Relaxed crystal structures

Sr2AlTaO6 (Fm-3m), relaxed in PBEsol:
{"group": "Fm-3m", "cell": {"a": 7.769}, "sites": [["Sr", "8c", 0.25, 0.25, 0.25], ["Al", "4a", 0, 0, 0], ["Ta", "4b", 0.5, 0.5, 0.5], ["O", "24e", 0.2456, 0, 0]]}

SrCaAlTaO6 (F-43m), relaxed in r2SCAN:
{"group": "F-43m", "cell": {"a": 7.729}, "sites": [["Sr", "4c", 0.25, 0.25, 0.25], ["Ca", "4d", 0.75, 0.75, 0.75], ["Al", "4a", 0, 0, 0], ["Ta", "4b", 0.5, 0.5, 0.5], ["O", "24f", 0.245, 0, 0]]}

SrCaAlTaO6 (R3), relaxed in r2SCAN:
{"group": "R3", "cell": {"a": 5.461, "c": 13.328}, "sites": [["Sr", "3a", 0, 0, 0], ["Ca", "3a", 0, 0, 0.498], ["Al", "3a", 0, 0, 0.2497], ["Ta", "3a", 0, 0, 0.7497], ["O", "9b", 0.0067, 0.4663, 0.9989], ["O", "9b", 0.1163, 0.777, 0.8349]]}

SrLaAlTaO5N (Imm2), relaxed in r2SCAN:
{"group": "Imm2", "cell": {"a": 5.488, "b": 5.499, "c": 7.997}, "sites": [["Al", "2a", 0, 0, 0], ["Ta", "2a", 0, 0, 0.4834], ["N", "2a", 0, 0, 0.2495], ["O", "2a", 0, 0, 0.762], ["Sr", "2b", 0, 0.5, 0.2422], ["La", "2b", 0, 0.5, 0.7362], ["O", "8e", 0.2464, 0.2437, 0.0079]]}

Sr2CoTaO6 (Cm), relaxed in r2SCAN:
{"group": "Cm", "cell": {"a": 9.648, "b": 5.591, "c": 9.7, "beta": 108.3}, "sites": [["Sr", "2a", 0, 0, 0], ["Sr", "2a", 0.2447, 0, 0.7244], ["Sr", "2a", 0.4916, 0, 0.456], ["Sr", "2a", 0.7452, 0, 0.2272], ["Co", "2a", 0.1188, 0, 0.3425], ["Co", "2a", 0.3726, 0, 0.1096], ["Ta", "2a", 0.6218, 0, 0.859], ["Ta", "2a", 0.8695, 0, 0.5952], ["O", "2a", 0.2528, 0, 0.2471], ["O", "2a", 0.4694, 0, 0.9473], ["O", "2a", 0.7806, 0, 0.7582], ["O", "2a", 0.9765, 0, 0.4564], ["O", "4b", 0.0132, 0.2534, 0.7107], ["O", "4b", 0.2282, 0.2496, 0.9857], ["O", "4b", 0.2379, 0.2539, 0.4944], ["O", "4b", 0.4977, 0.2431, 0.2182]]}

Sr2CoTaO6 (P63/mmc), relaxed in r2SCAN:
{"group": "P6_3/mmc", "cell": {"a": 5.531, "c": 18.365}, "sites": [["Sr", "2a", 0, 0, 0], ["Sr", "2d", "2/3", "1/3", 0.25], ["Sr", "4f", "1/3", "2/3", 0.1466], ["Ta", "4f", "2/3", "1/3", 0.0664], ["Co", "4e", 0, 0, 0.1832], ["O", "6g", 0.5, 0, 0], ["O", "6h", 0.1511, 0.3022, 0.25], ["O", "12k", 0.8352, 0.6704, 0.1241]]}

Sr2CoTaO6 (P-62c), relaxed in r2SCAN:
{"group": "P-62c", "cell": {"a": 5.535, "c": 18.332}, "sites": [["Sr", "2a", 0, 0, 0], ["Sr", "2d", "2/3", "1/3", 0.25], ["Sr", "4f", "1/3", "2/3", 0.1466], ["Ta", "4f", "2/3", "1/3", 0.0663], ["Co", "4e", 0, 0, 0.1831], ["O", "6g", 0.5258, 0, 0], ["O", "6h", 0.1695, 0.3012, 0.25], ["O", "12i", 0.8116, 0.6699, 0.124]]}
